Relaxed structures from a DFT study of an O vacancy near the interface of nitrided SiO2 on the polar faces of 4H-SiC

They can include metastable forms and reference structures, such as a clean host or a free molecule. Learned potentials proposed many of the starting structures, and made any amorphous part.

A periodic cell (C83H3N13O61Si122, charge -2), relaxed in r2SCAN:
282
Lattice="11.0972 0 0 -0.4268 11.089 0 -0.4669 -0.38 26.8402" pbc="T T T"
C 7.994 0.697 0.562
C 2.004 2.049 0.724
C 3.276 7.284 0.705
C 0.187 7.916 0.692
C 10.096 2.918 0.828
C 6.322 6.514 0.755
N 4.985 1.375 0.908
C 1.196 5.037 0.852
N 8.357 8.782 0.894
N 5.392 9.547 0.854
N 2.439 10.237 0.942
N 10.533 10.956 0.903
N 7.09 3.592 0.952
N 4.178 4.276 0.967
N 9.239 5.82 1.008
Si 9.711 1.12 1.332
Si 5.014 7.848 1.289
Si 1.976 8.538 1.337
Si 10.033 9.274 1.296
Si 7.079 10.025 1.262
Si 1.56 0.307 1.373
Si 6.674 1.861 1.359
Si 3.743 2.578 1.36
Si 0.729 3.321 1.425
Si 5.834 4.767 1.427
Si 2.926 5.505 1.42
Si 8.034 7.073 1.407
Si 4.144 10.752 1.368
Si 8.77 4.125 1.45
Si -0.174 6.226 1.481
C 9.675 1.116 3.236
C 6.7 1.854 3.25
C 4.984 7.769 3.206
C 1.982 8.484 3.234
C 10.117 9.225 3.212
C 7.12 10.021 3.193
C 1.568 0.37 3.256
C 3.705 2.581 3.258
C 0.733 3.323 3.296
C 8.818 4.076 3.312
C 5.845 4.823 3.293
C 2.866 5.553 3.29
C -0.133 6.276 3.329
C 7.966 7.043 3.281
C 4.133 10.726 3.254
Si 6.271 0.135 3.858
Si 3.278 0.859 3.89
Si 0.293 1.591 3.89
Si 8.394 2.344 3.892
Si 5.424 3.085 3.896
Si 2.444 3.816 3.91
Si 10.535 4.549 3.917
Si 7.545 5.314 3.919
Si 4.573 6.052 3.896
Si 1.579 6.776 3.903
Si 9.675 7.53 3.907
Si 6.699 8.291 3.863
Si 3.699 9.002 3.862
Si 0.713 9.729 3.869
Si 8.828 10.466 3.856
C 6.274 0.126 5.78
C 3.288 0.863 5.79
C 0.299 1.596 5.786
C 8.41 2.337 5.791
C 5.427 3.083 5.791
C 2.444 3.823 5.798
C 10.546 4.555 5.806
C 7.552 5.313 5.807
C 4.575 6.052 5.791
C 1.584 6.777 5.8
C 9.684 7.524 5.798
C 6.691 8.27 5.774
C 3.708 8.993 5.776
C 0.723 9.724 5.776
C 8.834 10.468 5.765
Si 1.579 0.36 6.399
Si 9.688 1.098 6.396
Si 6.703 1.849 6.411
Si 3.723 2.591 6.41
Si 0.733 3.323 6.407
Si 8.829 4.072 6.405
Si 5.846 4.814 6.418
Si 2.873 5.551 6.413
Si -0.132 6.291 6.409
Si 7.973 7.04 6.418
Si 4.992 7.772 6.413
Si 2.004 8.502 6.417
Si 10.113 9.247 6.412
Si 7.126 9.987 6.403
Si 4.14 10.72 6.408
C 1.581 0.36 8.287
C 9.686 1.1 8.285
C 6.702 1.858 8.309
C 3.729 2.598 8.297
C 0.734 3.332 8.296
C 8.826 4.083 8.285
C 5.844 4.817 8.315
C 2.875 5.557 8.3
C -0.135 6.303 8.293
C 7.978 7.039 8.318
C 4.99 7.773 8.314
C 2.003 8.505 8.322
C 10.117 9.255 8.313
C 7.124 9.989 8.305
C 4.137 10.722 8.314
Si -0.119 -0.109 8.94
Si 7.981 0.624 8.937
Si 4.995 1.362 8.941
Si 2.03 2.076 8.893
Si 10.093 2.835 8.875
Si 7.128 3.589 8.935
Si 1.161 5.09 8.898
Si 9.265 5.801 8.935
Si 6.269 6.543 8.945
Si 8.41 8.769 8.94
Si 5.418 9.493 8.948
Si 4.141 4.323 8.95
Si 3.286 7.277 8.958
Si 0.29 8.018 8.953
Si 2.427 10.23 8.954
C 10.087 2.84 10.73
C 7.986 0.633 10.837
C 4.992 1.368 10.839
C 2.04 2.072 10.76
C 7.136 3.599 10.835
C 1.162 5.106 10.766
C 9.27 5.803 10.842
C 6.273 6.548 10.847
C 8.412 8.782 10.842
C -0.11 -0.094 10.851
C 4.144 4.33 10.866
C 3.28 7.272 10.867
C 0.279 8.021 10.866
C 5.412 9.488 10.854
C 2.422 10.228 10.871
Si 0.73 3.336 11.173
Si 9.705 1.148 11.444
Si 6.7 1.873 11.446
Si 8.865 4.064 11.448
Si 7.99 7.049 11.444
Si 1.595 0.398 11.512
Si 3.7 2.597 11.471
Si 5.865 4.824 11.481
Si 2.84 5.545 11.498
Si -0.119 6.278 11.497
Si 4.983 7.756 11.494
Si 1.985 8.494 11.493
Si 10.12 9.282 11.482
Si 7.117 10.003 11.459
Si 4.138 10.729 11.47
C 0.737 3.324 12.902
C 9.725 1.171 13.347
C 6.684 1.886 13.321
C 8.001 7.061 13.315
C 3.691 2.612 13.385
C 8.901 4.053 13.374
C 5.906 4.834 13.402
C 2.827 5.504 13.439
C 4.972 7.722 13.423
C 1.97 8.486 13.387
C 10.118 9.314 13.4
C 7.115 10.009 13.354
C 4.141 10.71 13.367
C 1.599 0.419 13.505
C -0.128 6.253 13.457
Si 0.358 1.83 13.931
Si 8.408 2.36 13.928
Si 2.22 3.738 13.917
Si -0.374 4.383 13.917
Si 7.663 5.334 13.934
Si 3.688 8.982 13.934
Si 6.258 0.16 13.95
Si 3.339 0.89 14.01
Si 5.423 3.132 13.993
Si 9.681 7.586 13.963
Si 6.701 8.264 13.978
Si 8.811 10.555 13.956
Si 4.553 5.967 14.058
Si 1.567 6.73 14.084
Si 0.724 9.75 14.078
C 0.737 3.3 15.223
H 6.711 8.256 15.461
O 3.648 0.976 15.646
O 8.391 2.195 15.576
O 7.944 5.466 15.56
O 3.5 8.928 15.566
O 8.557 10.736 15.6
N 6.308 0.411 15.703
O 4.561 5.699 15.709
N 9.517 7.785 15.685
N 5.387 3.117 15.764
N 0.754 9.431 15.836
N 1.628 6.789 15.879
Si 7.929 0.758 16.198
Si 5.069 1.474 16.294
H 0.72 3.278 16.314
Si 2.144 8.428 16.299
Si 8.977 6.34 16.447
Si 5.026 4.514 16.734
Si -0.606 8.786 16.709
O 10.338 5.457 16.751
Si 0.606 6.262 17.194
O 6.121 5.212 17.728
O 0.038 7.697 17.744
O 7.931 0.876 17.782
O 8.206 6.819 17.762
O 2.612 8.401 17.831
O 9.792 9.707 17.847
O 4.934 1.529 17.918
O 3.945 3.954 17.853
Si 6.867 6.386 18.542
O 1.151 5.67 18.632
Si 4.017 2.599 18.748
O 0.263 0.703 18.824
O 5.951 7.709 18.761
O 2.521 2.013 18.898
Si 10.029 10.498 19.23
Si 7.637 0.398 19.284
Si 2.458 8.875 19.35
O 2.05 10.442 19.306
O 6.027 10.373 19.349
Si 1.728 0.777 19.52
O 9.01 -0.251 19.795
Si 5.521 8.883 19.796
O 7.426 5.832 19.947
Si 0.66 6.408 20.033
O 3.926 8.833 20.017
O 7.443 1.748 20.147
O 10.114 6.264 20.104
O 1.425 7.863 20.1
O 4.613 2.773 20.234
O -0.33 9.874 20.575
Si 8.798 5.548 20.758
O 8.933 3.919 20.858
O 1.477 0.936 21.123
O 6.176 8.534 21.222
Si 7.929 2.736 21.346
O 1.122 5.685 21.408
Si 5.137 2.607 21.753
Si 0.288 10.757 21.823
O 6.547 3.408 21.885
O 5.489 1.08 22.184
O 8.566 6.15 22.226
O 7.697 10.427 22.171
O 8.66 1.879 22.518
Si 6.659 9.261 22.571
O 10.599 0.142 22.751
O 3.997 3.091 22.77
O 1.389 10.033 22.766
Si 9.036 0.372 23.006
Si 1.222 5.763 23.021
O 5.449 9.913 23.408
O 1.861 4.371 23.48
Si 7.717 6.604 23.508
O 2.193 6.967 23.473
O 7.373 8.167 23.467
Si 5.405 0.347 23.639
O 6.373 5.71 23.642
O -0.178 5.956 23.782
O 3.843 0.295 24.001
Si 3.177 3.653 24.04
Si 2.128 10.431 24.173
O 8.699 0.076 24.563
O 4.53 7.298 24.561
O 6.319 1.092 24.771
O 4.192 4.668 24.776
Si 5.265 5.873 24.806
O 8.59 6.494 24.833
Si 2.949 7.54 24.776
O 2.613 9.094 24.903
O 1.533 0.152 25.105
O 2.591 2.558 25.066
O -0.104 2.109 25.221
Si 10.04 5.912 25.154
O 9.772 4.324 25.445
Si 7.791 1.014 25.578
Si 1.384 1.656 25.703
Si 9.586 2.729 25.828
O 2.527 6.729 26.114
O -0.328 7.032 26.13
O 6.083 5.927 26.183
H 0.759 4.655 26.6

A periodic cell (C83H3N13O61Si122, charge -1, net moment 1 μB), relaxed in r2SCAN:
282
Lattice="11.0972 0 0 -0.4268 11.089 0 -0.4669 -0.38 26.8402" pbc="T T T"
C 7.997 0.698 0.563
C 2.007 2.047 0.723
C 3.275 7.282 0.702
C 0.188 7.915 0.691
C 10.097 2.913 0.827
C 6.323 6.511 0.753
N 4.988 1.371 0.913
C 1.195 5.037 0.855
N 8.359 8.778 0.893
N 5.394 9.549 0.86
N 2.439 10.236 0.944
N 10.534 10.955 0.906
N 7.091 3.592 0.954
N 4.18 4.274 0.968
N 9.239 5.816 1.012
Si 9.714 1.116 1.337
Si 5.016 7.846 1.288
Si 1.978 8.537 1.334
Si 10.034 9.272 1.295
Si 7.086 10.018 1.258
Si 1.562 0.307 1.369
Si 6.675 1.866 1.355
Si 3.745 2.577 1.359
Si 0.733 3.317 1.424
Si 8.769 4.124 1.446
Si 5.833 4.766 1.425
Si 2.928 5.502 1.418
Si 8.035 7.069 1.405
Si 4.141 10.75 1.365
Si -0.173 6.227 1.478
C 9.676 1.115 3.239
C 6.701 1.852 3.249
C 4.984 7.766 3.205
C 1.982 8.484 3.233
C 10.117 9.225 3.213
C 7.121 10.018 3.192
C 1.569 0.368 3.257
C 3.705 2.581 3.259
C 0.734 3.322 3.296
C 8.819 4.076 3.311
C 5.846 4.821 3.294
C 2.868 5.552 3.291
C -0.132 6.274 3.328
C 7.967 7.043 3.281
C 4.133 10.725 3.253
Si 6.27 0.133 3.863
Si 3.279 0.859 3.89
Si 0.293 1.592 3.89
Si 8.394 2.343 3.894
Si 5.423 3.083 3.895
Si 2.443 3.816 3.909
Si 10.536 4.548 3.92
Si 7.545 5.314 3.919
Si 4.573 6.052 3.896
Si 1.58 6.775 3.904
Si 9.677 7.529 3.906
Si 6.696 8.29 3.861
Si 3.699 9 3.862
Si 0.713 9.727 3.87
Si 8.828 10.467 3.854
C 6.271 0.129 5.781
C 3.286 0.865 5.79
C 0.296 1.598 5.787
C 8.407 2.34 5.792
C 5.425 3.086 5.79
C 2.441 3.825 5.799
C 10.543 4.558 5.807
C 7.55 5.315 5.806
C 4.573 6.054 5.791
C 1.582 6.781 5.801
C 9.682 7.526 5.797
C 6.689 8.273 5.775
C 3.705 8.995 5.776
C 0.721 9.726 5.776
C 8.831 10.469 5.764
Si 1.577 0.361 6.397
Si 9.685 1.1 6.395
Si 6.701 1.851 6.412
Si 3.722 2.592 6.409
Si 0.731 3.326 6.408
Si 8.827 4.075 6.405
Si 5.845 4.815 6.417
Si 2.871 5.554 6.411
Si -0.134 6.294 6.408
Si 7.972 7.042 6.416
Si 4.989 7.775 6.413
Si 2.002 8.504 6.418
Si 10.111 9.248 6.411
Si 7.123 9.99 6.404
Si 4.138 10.722 6.408
C 1.581 0.36 8.285
C 9.686 1.1 8.283
C 6.701 1.857 8.31
C 3.728 2.598 8.295
C 0.733 3.332 8.296
C 8.824 4.084 8.285
C 5.843 4.817 8.313
C 2.874 5.557 8.298
C -0.137 6.304 8.292
C 7.977 7.04 8.316
C 4.988 7.773 8.313
C 2.002 8.506 8.324
C 10.116 9.255 8.312
C 7.122 9.99 8.306
C 4.136 10.722 8.314
Si -0.12 -0.11 8.937
Si 7.982 0.625 8.935
Si 4.994 1.362 8.939
Si 2.03 2.075 8.89
Si 10.09 2.834 8.871
Si 7.127 3.588 8.935
Si 4.14 4.322 8.948
Si 1.16 5.091 8.893
Si 9.264 5.801 8.933
Si 6.269 6.543 8.944
Si 8.409 8.768 8.94
Si 5.417 9.492 8.947
Si 3.285 7.275 8.956
Si 0.289 8.018 8.952
Si 2.427 10.23 8.954
C 10.084 2.836 10.726
C -0.11 -0.097 10.848
C 7.986 0.633 10.838
C 4.99 1.365 10.841
C 2.042 2.068 10.757
C 7.136 3.597 10.836
C 1.163 5.105 10.76
C 9.269 5.801 10.841
C 6.273 6.545 10.845
C 8.413 8.779 10.841
C 4.144 4.328 10.863
C 3.278 7.27 10.868
C 0.278 8.017 10.867
C 5.412 9.484 10.853
C 2.422 10.228 10.873
Si 0.73 3.334 11.162
Si 9.707 1.144 11.442
Si 6.698 1.872 11.446
Si 8.863 4.064 11.444
Si 7.989 7.048 11.443
Si 1.59 0.394 11.508
Si 3.703 2.599 11.468
Si 5.864 4.822 11.481
Si 2.842 5.541 11.494
Si -0.122 6.276 11.494
Si 4.984 7.752 11.495
Si 1.983 8.494 11.493
Si 10.118 9.28 11.481
Si 7.118 10 11.46
Si 4.139 10.726 11.469
C 0.735 3.329 12.889
C 9.726 1.172 13.346
C 6.684 1.887 13.32
C 8 7.061 13.313
C 3.69 2.613 13.383
C 8.9 4.053 13.37
C 5.905 4.836 13.401
C 2.825 5.505 13.438
C 4.969 7.725 13.422
C 1.969 8.486 13.383
C 10.115 9.315 13.397
C 7.112 10.011 13.352
C 4.138 10.713 13.366
C 1.595 0.419 13.506
C -0.129 6.254 13.455
Si 0.358 1.839 13.914
Si 8.407 2.361 13.934
Si 2.215 3.738 13.904
Si -0.375 4.385 13.912
Si 7.663 5.336 13.936
Si 3.686 8.984 13.937
Si 6.258 0.162 13.954
Si 3.337 0.891 14.018
Si 5.424 3.134 13.996
Si 9.678 7.587 13.967
Si 6.699 8.266 13.979
Si 8.807 10.555 13.955
Si 4.552 5.968 14.059
Si 1.566 6.733 14.091
Si 0.722 9.747 14.079
C 0.734 3.304 15.211
H 6.709 8.258 15.461
O 3.649 0.979 15.647
O 8.394 2.195 15.577
O 7.948 5.466 15.556
O 3.494 8.938 15.565
O 8.56 10.739 15.596
N 6.309 0.415 15.703
O 4.556 5.695 15.705
N 9.51 7.789 15.684
N 5.387 3.119 15.763
N 0.747 9.434 15.833
N 1.629 6.794 15.876
Si 7.931 0.758 16.204
Si 5.071 1.477 16.301
H 0.719 3.279 16.301
Si 2.14 8.435 16.304
Si 8.978 6.341 16.449
Si 5.027 4.517 16.739
O 10.344 5.458 16.734
Si -0.613 8.789 16.711
Si 0.607 6.264 17.195
O 6.124 5.217 17.723
O 0.035 7.697 17.739
O 7.929 0.875 17.785
O 8.211 6.815 17.765
O 2.607 8.409 17.832
O 9.786 9.709 17.848
O 4.936 1.533 17.92
O 3.945 3.954 17.852
Si 6.87 6.387 18.547
O 1.151 5.67 18.628
O 0.27 0.698 18.819
Si 4.017 2.601 18.754
O 5.958 7.71 18.762
O 2.523 2.013 18.9
Si 10.03 10.5 19.232
Si 7.637 0.398 19.291
O 2.057 10.444 19.318
Si 2.46 8.876 19.357
O 6.029 10.373 19.352
Si 1.73 0.777 19.525
O 9.013 -0.245 19.799
Si 5.524 8.882 19.798
O 7.428 5.829 19.949
Si 0.662 6.406 20.035
O 3.929 8.826 20.016
O 10.117 6.262 20.103
O 1.425 7.861 20.099
O 7.442 1.749 20.151
O 4.616 2.778 20.236
O -0.33 9.873 20.576
Si 8.802 5.545 20.759
O 8.937 3.916 20.859
O 1.471 0.939 21.127
O 6.176 8.533 21.226
Si 7.932 2.736 21.349
O 1.127 5.68 21.407
Si 5.141 2.608 21.756
Si 0.287 10.755 21.824
O 6.551 3.405 21.893
O 5.485 1.077 22.184
O 8.571 6.145 22.229
O 7.694 10.432 22.174
O 8.665 1.881 22.523
Si 6.66 9.262 22.572
O 10.601 0.135 22.76
O 4.001 3.091 22.774
O 1.39 10.03 22.766
Si 9.038 0.372 23.006
Si 1.228 5.759 23.019
O 5.454 9.912 23.416
O 1.86 4.365 23.485
Si 7.72 6.606 23.505
O 2.205 6.959 23.472
O 7.382 8.17 23.468
Si 5.401 0.345 23.637
O 6.374 5.716 23.643
O -0.17 5.959 23.784
O 3.842 0.289 24.009
Si 3.18 3.653 24.041
Si 2.126 10.426 24.173
O 8.7 0.082 24.567
O 4.535 7.303 24.582
O 6.311 1.096 24.773
O 4.193 4.671 24.78
Si 5.268 5.874 24.806
O 8.591 6.495 24.835
Si 2.95 7.538 24.777
O 2.603 9.089 24.91
O 1.533 0.149 25.11
O 2.597 2.559 25.074
Si 10.042 5.916 25.148
O -0.101 2.112 25.225
O 9.773 4.329 25.452
Si 7.782 1.018 25.566
Si 1.389 1.655 25.697
Si 9.59 2.735 25.824
O 2.525 6.723 26.116
O -0.327 7.032 26.133
O 6.089 5.916 26.185
H 0.758 4.654 26.603

A periodic cell (C83H3N13O61Si122, charge +1, net moment 1 μB), relaxed in r2SCAN:
282
Lattice="11.0972 0 0 -0.4268 11.089 0 -0.4669 -0.38 26.8402" pbc="T T T"
C 7.969 0.665 0.591
C 2.028 2.049 0.711
C 6.337 6.501 0.75
C 3.276 7.276 0.691
C 0.203 7.941 0.689
C 10.094 2.912 0.754
C 1.202 5.047 0.847
N 4.999 1.364 0.921
N 7.088 3.585 0.941
N 8.366 8.77 0.89
N 5.399 9.548 0.869
N 2.446 10.237 0.938
N 10.537 10.956 0.89
N 4.184 4.272 0.965
N 9.242 5.81 0.997
Si 9.735 1.106 1.318
Si 5.017 7.832 1.284
Si 1.989 8.538 1.339
Si 10.041 9.272 1.307
Si 7.085 9.955 1.295
Si 1.577 0.31 1.361
Si 6.654 1.895 1.375
Si 3.754 2.58 1.372
Si 0.767 3.321 1.408
Si 8.759 4.131 1.423
Si 5.83 4.766 1.427
Si 2.935 5.504 1.424
Si 8.04 7.058 1.41
Si 4.13 10.741 1.37
Si -0.167 6.241 1.467
C 1.572 0.367 3.244
C 9.677 1.123 3.206
C 6.704 1.845 3.246
C 4.988 7.758 3.196
C 1.988 8.486 3.229
C 10.12 9.228 3.211
C 7.122 10.013 3.198
C 4.137 10.721 3.25
C 3.707 2.579 3.258
C 0.731 3.321 3.272
C 8.826 4.072 3.284
C 5.853 4.813 3.291
C 2.874 5.551 3.287
C -0.125 6.277 3.312
C 7.976 7.043 3.278
Si 6.267 0.127 3.889
Si 3.281 0.858 3.896
Si 0.296 1.592 3.885
Si 8.402 2.343 3.892
Si 5.418 3.081 3.905
Si 2.446 3.818 3.909
Si 10.54 4.552 3.919
Si 7.551 5.316 3.921
Si 4.577 6.049 3.904
Si 1.586 6.776 3.91
Si 9.685 7.527 3.91
Si 6.692 8.277 3.871
Si 3.705 8.992 3.87
Si 0.718 9.727 3.878
Si 8.834 10.473 3.854
C 6.272 0.129 5.782
C 3.286 0.864 5.785
C 0.296 1.599 5.771
C 8.409 2.342 5.779
C 5.428 3.084 5.787
C 2.441 3.824 5.788
C 10.544 4.559 5.794
C 7.555 5.313 5.797
C 4.577 6.052 5.788
C 1.584 6.782 5.795
C 9.685 7.528 5.791
C 6.691 8.271 5.771
C 3.708 8.994 5.772
C 0.724 9.728 5.771
C 8.833 10.472 5.753
Si 1.578 0.362 6.401
Si 9.687 1.102 6.396
Si 6.703 1.851 6.419
Si 3.722 2.591 6.412
Si 0.731 3.327 6.408
Si 8.83 4.075 6.408
Si 5.849 4.815 6.424
Si 2.872 5.554 6.415
Si -0.131 6.295 6.412
Si 7.977 7.04 6.421
Si 4.99 7.774 6.421
Si 2.005 8.504 6.424
Si 10.115 9.249 6.414
Si 7.125 9.989 6.41
Si 4.137 10.72 6.417
C 1.583 0.36 8.278
C 9.689 1.1 8.272
C 6.705 1.857 8.305
C 3.731 2.599 8.288
C 0.735 3.332 8.285
C 8.827 4.084 8.277
C 5.847 4.817 8.308
C 2.877 5.557 8.291
C -0.134 6.303 8.285
C 7.98 7.039 8.31
C 4.991 7.772 8.309
C 2.005 8.506 8.319
C 10.118 9.255 8.305
C 7.126 9.989 8.3
C 4.138 10.722 8.309
Si -0.117 -0.11 8.937
Si 7.986 0.625 8.937
Si 4.996 1.362 8.941
Si 2.033 2.075 8.89
Si 10.093 2.834 8.87
Si 7.13 3.589 8.938
Si 4.143 4.323 8.95
Si 1.163 5.091 8.893
Si 9.267 5.801 8.935
Si 6.272 6.542 8.947
Si 8.412 8.768 8.943
Si 5.419 9.491 8.949
Si 3.287 7.275 8.959
Si 0.291 8.017 8.954
Si 2.429 10.231 8.957
C 10.088 2.835 10.718
C -0.108 -0.098 10.841
C 7.989 0.633 10.833
C 4.994 1.366 10.835
C 2.045 2.068 10.751
C 7.139 3.597 10.831
C 1.166 5.106 10.753
C 9.273 5.801 10.835
C 6.277 6.545 10.841
C 8.416 8.779 10.836
C 5.416 9.484 10.848
C 4.148 4.328 10.857
C 3.28 7.27 10.864
C 0.281 8.017 10.862
C 2.425 10.229 10.868
Si 0.734 3.334 11.159
Si 9.711 1.144 11.442
Si 6.701 1.873 11.447
Si 8.867 4.065 11.442
Si 7.992 7.048 11.444
Si 1.591 0.395 11.508
Si 3.706 2.6 11.468
Si 5.867 4.822 11.483
Si 2.846 5.54 11.495
Si -0.119 6.276 11.494
Si 4.988 7.752 11.498
Si 1.986 8.496 11.494
Si 10.12 9.281 11.483
Si 7.122 9.999 11.462
Si 4.142 10.727 11.469
C 0.738 3.331 12.883
C 9.729 1.174 13.34
C 6.687 1.887 13.317
C 8.003 7.062 13.309
C 3.692 2.615 13.378
C 8.904 4.055 13.361
C 5.908 4.836 13.397
C 2.828 5.506 13.433
C 4.972 7.727 13.419
C 1.971 8.489 13.38
C 10.117 9.316 13.394
C 7.115 10.012 13.351
C 4.142 10.716 13.361
C 1.596 0.42 13.5
C -0.125 6.256 13.45
Si 0.361 1.842 13.908
Si 8.411 2.364 13.929
Si 2.216 3.739 13.899
Si -0.371 4.386 13.909
Si 7.666 5.335 13.933
Si 3.688 8.987 13.937
Si 6.262 0.164 13.958
Si 3.339 0.892 14.015
Si 5.427 3.134 13.996
Si 9.682 7.588 13.966
Si 6.702 8.267 13.98
Si 8.809 10.558 13.955
Si 4.555 5.969 14.058
Si 1.571 6.737 14.091
Si 0.723 9.749 14.082
C 0.737 3.304 15.205
O 7.957 5.458 15.549
H 6.713 8.259 15.461
O 3.648 0.976 15.641
O 8.399 2.205 15.57
O 3.495 8.95 15.562
O 8.565 10.748 15.594
N 6.314 0.42 15.707
O 4.557 5.695 15.701
N 9.515 7.785 15.681
N 5.383 3.117 15.76
N 0.745 9.44 15.835
N 1.639 6.804 15.872
Si 7.938 0.77 16.202
Si 5.066 1.476 16.3
H 0.721 3.28 16.294
Si 2.144 8.445 16.306
Si 8.992 6.329 16.439
Si 5.015 4.512 16.736
O 10.363 5.456 16.721
Si -0.615 8.787 16.713
Si 0.619 6.268 17.187
O 6.113 5.199 17.731
O 0.045 7.7 17.74
O 7.955 0.903 17.786
O 3.912 3.946 17.831
O 8.228 6.789 17.759
O 2.618 8.42 17.833
O 9.759 9.696 17.849
O 4.91 1.53 17.918
Si 6.87 6.387 18.52
O 1.171 5.67 18.617
Si 3.986 2.6 18.741
O 5.96 7.724 18.678
O 0.254 0.666 18.865
O 2.504 1.997 18.956
Si 9.991 10.474 19.24
Si 7.628 0.418 19.278
O 6.005 10.406 19.309
Si 2.486 8.867 19.363
O 2.06 10.427 19.36
Si 1.717 0.748 19.564
Si 5.548 8.891 19.722
O 8.975 -0.264 19.826
O 7.426 5.874 19.946
Si 0.697 6.398 20.025
O 3.964 8.815 20.017
O 10.152 6.269 20.119
O 1.455 7.852 20.112
O 7.445 1.76 20.166
O 4.614 2.811 20.211
O -0.398 9.82 20.59
Si 8.807 5.587 20.739
O 8.925 3.957 20.854
O 6.308 8.537 21.106
O 1.445 0.866 21.177
Si 7.915 2.785 21.334
O 1.194 5.655 21.39
Si 5.121 2.652 21.725
Si 0.205 10.699 21.831
O 6.531 3.44 21.886
O 5.461 1.117 22.168
O 8.583 6.197 22.214
O 7.571 10.539 22.296
Si 6.617 9.255 22.495
O 8.643 1.971 22.556
O 3.978 3.141 22.742
O 10.532 0.142 22.77
O 1.221 9.904 22.816
Si 8.996 0.467 23.02
Si 1.301 5.787 22.989
O 5.273 9.803 23.209
O 2.358 6.925 23.44
Si 5.251 0.229 23.49
Si 7.734 6.66 23.481
O 7.343 8.219 23.457
O 1.829 4.382 23.572
O 6.405 5.75 23.655
O -0.093 6.137 23.726
O 3.7 0.232 23.84
Si 3.197 3.681 24.035
Si 2.024 10.352 24.152
O 8.736 0.272 24.653
O 4.594 7.338 24.712
O 6.142 0.794 24.786
O 4.219 4.697 24.769
Si 5.308 5.885 24.824
O 8.637 6.577 24.802
Si 2.993 7.527 24.789
O 2.578 9.065 24.927
O 1.515 0.135 25.132
O 2.704 2.535 25.072
Si 10.125 6.088 25.077
O 0.025 2.213 25.178
O 9.945 4.49 25.441
Si 7.519 0.696 25.61
Si 1.483 1.655 25.681
Si 9.819 2.93 25.796
O 2.518 6.699 26.112
O -0.285 7.155 26.116
O 6.146 5.863 26.2
H 0.797 4.697 26.597
